Relaxed structures: AlP

The amount of Si in AlP was varied, by putting it in place of one P atom in cells of 72, 48 and 32 atoms. In each cell the atoms and the lattice relaxed.

AlP (P63/mmc), relaxed in HISS:
{"group": "P6_3/mmc", "cell": {"a": 3.574, "c": 5.681}, "sites": [["Al", "2a", 0, 0, 0], ["P", "2c", "1/3", "2/3", 0.25]]}

Si substituting for P in AlP (P63/mmc), 2.78% Si, relaxed in r2SCAN:
{"group": "P-6m2", "cell": {"a": 10.777, "c": 11.488}, "sites": [["Al", "6n", 0.222, 0.111, 0.3751], ["Al", "6n", 0.2223, 0.4447, 0.3756], ["Al", "6n", 0.2224, 0.4448, 0.1253], ["Al", "6n", 0.2278, 0.1139, 0.1269], ["Al", "6n", 0.5553, 0.1107, 0.3757], ["Al", "6n", 0.5557, 0.1114, 0.1256], ["P", "1b", 0, 0, 0.5], ["P", "1c", "1/3", "2/3", 0], ["P", "1d", "1/3", "2/3", 0.5], ["P", "1e", "2/3", "1/3", 0], ["P", "1f", "2/3", "1/3", 0.5], ["P", "6l", 0.0004, 0.3341, 0], ["P", "6m", 0.3333, 0.0002, 0.5], ["P", "6n", 0.111, 0.5555, 0.2499], ["P", "6n", 0.1116, 0.2231, 0.2504], ["P", "6n", 0.4456, 0.2228, 0.2506], ["Si", "1a", 0, 0, 0]]}

Si substituting for P in AlP (P63/mmc), 2.78% Si, relaxed in PBEsol:
{"group": "P-6m2", "cell": {"a": 10.713, "c": 11.544}, "sites": [["Al", "6n", 0.222, 0.111, 0.3755], ["Al", "6n", 0.2223, 0.4447, 0.3756], ["Al", "6n", 0.2224, 0.4448, 0.1255], ["Al", "6n", 0.2288, 0.1144, 0.128], ["Al", "6n", 0.5552, 0.1103, 0.3761], ["Al", "6n", 0.5558, 0.1115, 0.1259], ["P", "1b", 0, 0, 0.5], ["P", "1c", "1/3", "2/3", 0], ["P", "1d", "1/3", "2/3", 0.5], ["P", "1e", "2/3", "1/3", 0], ["P", "1f", "2/3", "1/3", 0.5], ["P", "6l", 0.0003, 0.3336, 0], ["P", "6m", 0.3332, 0, 0.5], ["P", "6n", 0.1108, 0.5554, 0.2498], ["P", "6n", 0.1115, 0.2231, 0.2502], ["P", "6n", 0.4461, 0.223, 0.2512], ["Si", "1a", 0, 0, 0]]}

Si substituting for P in AlP (P63/mmc), 2.78% Si, relaxed in HISS:
{"group": "P-6m2", "cell": {"a": 10.703, "c": 11.447}, "sites": [["Al", "6n", 0.2219, 0.1109, 0.3756], ["Al", "6n", 0.2224, 0.4447, 0.3756], ["Al", "6n", 0.2224, 0.4449, 0.1255], ["Al", "6n", 0.2287, 0.1144, 0.1285], ["Al", "6n", 0.5552, 0.1104, 0.3759], ["Al", "6n", 0.5557, 0.1115, 0.1258], ["P", "1b", 0, 0, 0.5], ["P", "1c", "1/3", "2/3", 0], ["P", "1d", "1/3", "2/3", 0.5], ["P", "1e", "2/3", "1/3", 0], ["P", "1f", "2/3", "1/3", 0.5], ["P", "6l", 0.0004, 0.3334, 0], ["P", "6m", 0.3333, 0.0001, 0.5], ["P", "6n", 0.1108, 0.5554, 0.2497], ["P", "6n", 0.1115, 0.2231, 0.2507], ["P", "6n", 0.446, 0.223, 0.251], ["Si", "1a", 0, 0, 0]]}

Si substituting for P in AlP (P63/mmc), 2.78% Si, relaxed in HSE06:
{"group": "P-6m2", "cell": {"a": 10.73, "c": 11.515}, "sites": [["Al", "6n", 0.222, 0.111, 0.3756], ["Al", "6n", 0.2224, 0.4447, 0.3757], ["Al", "6n", 0.2224, 0.4449, 0.1254], ["Al", "6n", 0.2286, 0.1143, 0.1286], ["Al", "6n", 0.5552, 0.1104, 0.376], ["Al", "6n", 0.5558, 0.1116, 0.1258], ["P", "1b", 0, 0, 0.5], ["P", "1c", "1/3", "2/3", 0], ["P", "1d", "1/3", "2/3", 0.5], ["P", "1e", "2/3", "1/3", 0], ["P", "1f", "2/3", "1/3", 0.5], ["P", "6l", 0.0003, 0.3332, 0], ["P", "6m", 0.3333, 0.0001, 0.5], ["P", "6n", 0.1108, 0.5554, 0.2496], ["P", "6n", 0.1116, 0.2232, 0.2508], ["P", "6n", 0.446, 0.223, 0.251], ["Si", "1a", 0, 0, 0]]}

Si substituting for P in AlP (P63/mmc), 4.17% Si, relaxed in r2SCAN:
{"group": "R32", "cell": {"a": 12.518, "c": 17.064}, "sites": [["Al", "18f", 0.0001, 0.8275, 0.5813], ["Al", "18f", 0.0006, 0.3347, 0.5834], ["Al", "18f", 0.0006, 0.8356, 0.9161], ["Al", "18f", 0.0007, 0.8356, 0.7486], ["P", "6c", 0, 0, 0.1681], ["P", "9d", 0, 0.1659, 0], ["P", "9d", 0, 0.6681, 0], ["P", "9e", 0, 0.5002, 0.5], ["P", "18f", 0.0003, 0.1664, 0.6639], ["P", "18f", 0.0051, 0.5021, 0.8342], ["Si", "3b", 0, 0, 0.5]]}

Si substituting for P in AlP (P63/mmc), 4.17% Si, relaxed in PBEsol:
{"group": "R32", "cell": {"a": 12.445, "c": 17.146}, "sites": [["Al", "18f", 0.0001, 0.828, 0.0821], ["Al", "18f", 0.0003, 0.3345, 0.0833], ["Al", "18f", 0.0007, 0.8354, 0.4163], ["Al", "18f", 0.0008, 0.8352, 0.2489], ["P", "6c", 0, 0, 0.3322], ["P", "9d", 0, 0.5005, 0], ["P", "9e", 0, 0.1663, 0.5], ["P", "9e", 0, 0.6683, 0.5], ["P", "18f", 0.0001, 0.1667, 0.8353], ["P", "18f", 0.0042, 0.5017, 0.334], ["Si", "3a", 0, 0, 0]]}

Si substituting for P in AlP (P63/mmc), 4.17% Si, relaxed in HISS:
{"group": "R32", "cell": {"a": 12.454, "c": 16.946}, "sites": [["Al", "18f", 0.0004, 0.8251, 0.0807], ["Al", "18f", 0.0008, 0.8363, 0.4159], ["Al", "18f", 0.001, 0.3354, 0.0836], ["Al", "18f", 0.0011, 0.8365, 0.2481], ["P", "6c", 0, 0, 0.3312], ["P", "9d", 0, 0.4999, 0], ["P", "9e", 0, 0.1653, 0.5], ["P", "9e", 0, 0.6688, 0.5], ["P", "18f", 0.0005, 0.1655, 0.1618], ["P", "18f", 0.007, 0.5028, 0.3349], ["Si", "3a", 0, 0, 0]]}

Si substituting for P in AlP (P63/mmc), 4.17% Si, relaxed in HSE06:
{"group": "R32", "cell": {"a": 12.492, "c": 17.035}, "sites": [["Al", "18f", 0.0003, 0.8254, 0.0807], ["Al", "18f", 0.0008, 0.8363, 0.4159], ["Al", "18f", 0.0009, 0.3354, 0.0836], ["Al", "18f", 0.0011, 0.8364, 0.2482], ["P", "6c", 0, 0, 0.3313], ["P", "9d", 0, 0.5, 0], ["P", "9e", 0, 0.1654, 0.5], ["P", "9e", 0, 0.6687, 0.5], ["P", "18f", 0.0004, 0.1655, 0.1621], ["P", "18f", 0.0067, 0.5026, 0.3347], ["Si", "3a", 0, 0, 0]]}

Si substituting for P in AlP (P63/mmc), 6.25% Si, relaxed in r2SCAN:
{"group": "Fmm2", "cell": {"a": 11.343, "b": 14.48, "c": 12.562}, "sites": [["Al", "8d", 0.1224, 0, 0.1314], ["Al", "8d", 0.1262, 0, 0.623], ["Al", "16e", 0.1222, 0.1288, 0.8722], ["Al", "16e", 0.1251, 0.25, 0.1239], ["Al", "16e", 0.1261, 0.1243, 0.3767], ["P", "4a", 0, 0, 0.4579], ["P", "8b", 0.25, 0.25, 0.2913], ["P", "8c", 0, 0.1258, 0.7041], ["P", "8c", 0, 0.1266, 0.2126], ["P", "8c", 0, 0.2472, 0.459], ["P", "8d", 0.2467, 0, 0.7925], ["P", "16e", 0.2462, 0.1243, 0.0412], ["Si", "4a", 0, 0, 0.9585]]}

Si substituting for P in AlP (P63/mmc), 6.25% Si, relaxed in PBEsol:
{"group": "Fmm2", "cell": {"a": 11.416, "b": 14.369, "c": 12.497}, "sites": [["Al", "8d", 0.1234, 0, 0.1315], ["Al", "8d", 0.126, 0, 0.6232], ["Al", "16e", 0.1232, 0.1288, 0.8723], ["Al", "16e", 0.125, 0.25, 0.6237], ["Al", "16e", 0.1261, 0.1243, 0.3765], ["P", "4a", 0, 0, 0.4579], ["P", "8b", 0.25, 0.25, 0.2909], ["P", "8c", 0, 0.1253, 0.7046], ["P", "8c", 0, 0.1267, 0.2121], ["P", "8c", 0, 0.2478, 0.4587], ["P", "8d", 0.247, 0, 0.7928], ["P", "16e", 0.2469, 0.1245, 0.0415], ["Si", "4a", 0, 0, 0.9589]]}

Si substituting for P in AlP (P63/mmc), 6.25% Si, relaxed in HISS:
{"group": "Fmm2", "cell": {"a": 11.26, "b": 14.422, "c": 12.491}, "sites": [["Al", "8d", 0.1217, 0, 0.1331], ["Al", "8d", 0.1265, 0, 0.6224], ["Al", "16e", 0.1216, 0.1297, 0.8715], ["Al", "16e", 0.1253, 0.25, 0.1237], ["Al", "16e", 0.1264, 0.124, 0.3771], ["P", "4a", 0, 0, 0.4577], ["P", "8b", 0.25, 0.25, 0.2915], ["P", "8c", 0, 0.1262, 0.703], ["P", "8c", 0, 0.1268, 0.2137], ["P", "8c", 0, 0.2465, 0.4594], ["P", "8d", 0.2449, 0, 0.7928], ["P", "16e", 0.2445, 0.1237, 0.0408], ["Si", "4a", 0, 0, 0.9586]]}

Si substituting for P in AlP (P63/mmc), 6.25% Si, relaxed in HSE06:
{"group": "Fmm2", "cell": {"a": 11.322, "b": 14.453, "c": 12.539}, "sites": [["Al", "8d", 0.1219, 0, 0.1333], ["Al", "8d", 0.1265, 0, 0.6223], ["Al", "16e", 0.1216, 0.1299, 0.8714], ["Al", "16e", 0.1253, 0.25, 0.6237], ["Al", "16e", 0.1264, 0.124, 0.377], ["P", "4a", 0, 0, 0.4577], ["P", "8b", 0.25, 0.25, 0.2913], ["P", "8c", 0, 0.1259, 0.7029], ["P", "8c", 0, 0.1268, 0.2135], ["P", "8c", 0, 0.2464, 0.4593], ["P", "8d", 0.2447, 0, 0.7932], ["P", "16e", 0.2443, 0.1236, 0.0409], ["Si", "4a", 0, 0, 0.9587]]}
